Relaxed surfaces of Hf5B8Tl2 (P-6m2)

Miller indices refer to the conventional cell with roughly a = 3.2 Å, c = 21.7 Å. A slab's termination, or an adsorbate's site, needn't be the most stable one. Unless it was free, the lattice is the bulk crystal's, which may come from another functional.

A (11-25) slab (56 B, 35 Hf and 14 Tl atoms), relaxed in r2SCAN with the first 51 atoms held:
105
Lattice="5.4903 0 0 2.7452 23.1448 0 0 0 28.6423" pbc="T T F"
B 4.575 21.516 11.936
B 6.405 21.517 11.936
Hf 2.745 12.344 11.967
Hf 2.745 3.746 12.208
B 3.66 17.718 12.239
B 7.32 17.719 12.239
Hf 0 -0.001 12.529
B 4.575 13.921 12.542
B 6.405 13.914 12.539
Tl 1.83 9.417 12.587
Hf 5.49 19.346 12.832
B 1.83 1.627 13.122
B 3.66 1.633 13.125
Tl 4.575 6.131 13.077
Hf 2.745 15.549 13.135
B 3.66 20.974 13.425
B 7.32 20.973 13.425
Hf 5.49 11.802 13.456
Hf 5.49 3.203 13.697
B 4.575 17.177 13.728
B 6.405 17.176 13.728
B 1.83 13.378 14.031
B 3.66 13.372 14.029
Hf 5.49 22.601 14.018
Tl 4.575 8.874 14.077
Hf 2.745 18.803 14.321
B 0.915 1.09 14.614
B 4.575 1.084 14.611
Tl 1.83 5.588 14.566
Hf 5.49 15.006 14.624
Hf 2.745 11.259 14.946
B 4.575 20.43 14.914
B 6.405 20.431 14.914
Hf 2.745 2.66 15.186
B 3.66 16.633 15.217
B 7.32 16.634 15.217
B 4.575 12.835 15.52
B 6.405 12.829 15.518
Hf 2.745 22.058 15.507
Tl 1.83 8.331 15.566
Hf 5.49 18.261 15.81
B 1.83 0.541 16.101
B 3.66 0.548 16.103
Tl 4.575 5.045 16.055
Hf 2.745 14.463 16.113
Hf 5.49 10.716 16.435
B 3.66 19.889 16.403
B 7.32 19.888 16.403
Hf 5.49 2.118 16.675
B 4.575 16.091 16.707
B 6.405 16.09 16.706
Hf 5.486 14.354 7.522
Tl 4.799 11.428 7.619
B 1.857 15.592 8.158
B 3.637 15.595 8.154
Hf 5.491 17.29 8.696
Hf 2.747 13.53 8.989
Tl 1.944 10.573 9.115
B 3.62 18.81 9.354
B 7.362 18.809 9.351
B 4.581 15.099 9.605
B 6.405 15.096 9.605
Hf 5.492 20.473 9.84
Hf 2.746 16.68 10.155
Hf 5.503 12.965 10.457
B 3.618 22.048 10.539
B 7.365 22.047 10.539
Tl 4.642 9.979 10.752
B 4.582 18.307 10.766
B 6.399 18.304 10.767
Hf 2.744 0.564 11.041
B 1.834 14.487 11.063
B 3.666 14.477 11.06
Tl 1.958 6.743 11.264
Hf 2.745 19.91 11.341
B 0.898 2.212 11.724
B 4.6 2.203 11.735
Hf 5.489 16.11 11.675
B 1.854 12.259 16.907
B 3.643 12.25 16.919
Hf 5.489 21.497 16.967
Hf 2.745 17.697 17.301
Tl 4.703 7.719 17.379
Hf 5.489 13.898 17.602
B 3.666 23.129 17.582
B 7.324 23.12 17.579
Tl 1.897 4.484 17.89
B 4.582 19.299 17.876
B 6.399 19.303 17.876
B 1.874 15.56 18.103
B 3.618 15.559 18.103
Hf 2.758 1.497 18.185
Hf 2.746 20.927 18.487
Hf 5.492 17.134 18.802
B 4.581 22.508 19.038
B 6.405 22.511 19.037
B 3.62 18.797 19.288
B 7.362 18.798 19.291
Tl 4.69 3.889 19.527
Hf 5.492 0.932 19.653
Hf 5.491 20.317 19.946
B 3.637 22.011 20.488
B 7.348 22.015 20.484
Tl 2.054 3.034 21.024
Hf 2.741 0.109 21.121
